Relaxed crystal structures

Hf3TaFe7Be (P3m1), relaxed in r2SCAN:
{"group": "P3m1", "cell": {"a": 4.908, "c": 7.962}, "sites": [["Hf", "1a", 0, 0, 0], ["Hf", "1a", 0, 0, 0.3799], ["Hf", "1b", "1/3", "2/3", 0.5094], ["Ta", "1b", "1/3", "2/3", 0.8845], ["Fe", "1c", "2/3", "1/3", 0.4425], ["Fe", "3d", 0.4993, 0.5007, 0.186], ["Fe", "3d", 0.8337, 0.1663, 0.6999], ["Be", "1c", "2/3", "1/3", 0.9426]]}

HfFeGe (Pnma), relaxed in r2SCAN:
{"group": "Pnma", "cell": {"a": 6.611, "b": 3.689, "c": 7.727}, "sites": [["Hf", "4c", 0.042, 0.25, 0.6761], ["Fe", "4c", 0.1269, 0.25, 0.0574], ["Ge", "4c", 0.7545, 0.25, 0.1304]]}

Hf2Fe3Ge (P63/mmc), relaxed in r2SCAN:
{"group": "P6_3/mmc", "cell": {"a": 4.972, "c": 8.183}, "sites": [["Hf", "4f", "1/3", "2/3", 0.0652], ["Fe", "6h", 0.8282, 0.6564, 0.25], ["Ge", "2a", 0, 0, 0]]}

HfFe4Ge2 (Pnnm), relaxed in r2SCAN:
{"group": "Pnnm", "cell": {"a": 6.533, "b": 7.428, "c": 4.056}, "sites": [["Hf", "2a", 0, 0, 0], ["Fe", "4g", 0.1371, 0.3738, 0], ["Fe", "4g", 0.4258, 0.1469, 0], ["Ge", "4g", 0.2632, 0.6852, 0]]}

Hf2MnFe2Ga (Cmcm), relaxed in r2SCAN:
{"group": "Cmcm", "cell": {"a": 5.018, "b": 8.823, "c": 8.14}, "sites": [["Hf", "8f", 0, 0.3336, 0.0613], ["Mn", "4c", 0, 0.8287, 0.25], ["Fe", "8g", 0.2597, 0.0851, 0.25], ["Ga", "4a", 0, 0, 0]]}

MgHfFe3Ge (P-3m1), relaxed in r2SCAN:
{"group": "P-3m1", "cell": {"a": 5.03, "c": 8.031}, "sites": [["Hf", "2d", "1/3", "2/3", 0.067], ["Mg", "2d", "1/3", "2/3", 0.442], ["Fe", "6i", 0.8271, 0.1729, 0.2468], ["Ge", "1a", 0, 0, 0], ["Ge", "1b", 0, 0, 0.5]]}

HfTaFe3Be (P-3m1), relaxed in r2SCAN:
{"group": "P-3m1", "cell": {"a": 4.836, "c": 7.803}, "sites": [["Hf", "2d", "1/3", "2/3", 0.0643], ["Ta", "2d", "1/3", "2/3", 0.4421], ["Fe", "6i", 0.833, 0.167, 0.2545], ["Be", "1a", 0, 0, 0], ["Be", "1b", 0, 0, 0.5]]}

LuHfFe3Ga (P-3m1), relaxed in r2SCAN:
{"group": "P-3m1", "cell": {"a": 5.071, "c": 8.318}, "sites": [["Hf", "2d", "1/3", "2/3", 0.0605], ["Lu", "2d", "1/3", "2/3", 0.4358], ["Fe", "6i", 0.8284, 0.1716, 0.2422], ["Ga", "1a", 0, 0, 0], ["Ga", "1b", 0, 0, 0.5]]}

ScHfFe3Ga (P-3m1), relaxed in r2SCAN:
{"group": "P-3m1", "cell": {"a": 5.017, "c": 8.212}, "sites": [["Hf", "2d", "1/3", "2/3", 0.0638], ["Sc", "2d", "1/3", "2/3", 0.4396], ["Fe", "6i", 0.8283, 0.1717, 0.246], ["Ga", "1a", 0, 0, 0], ["Ga", "1b", 0, 0, 0.5]]}
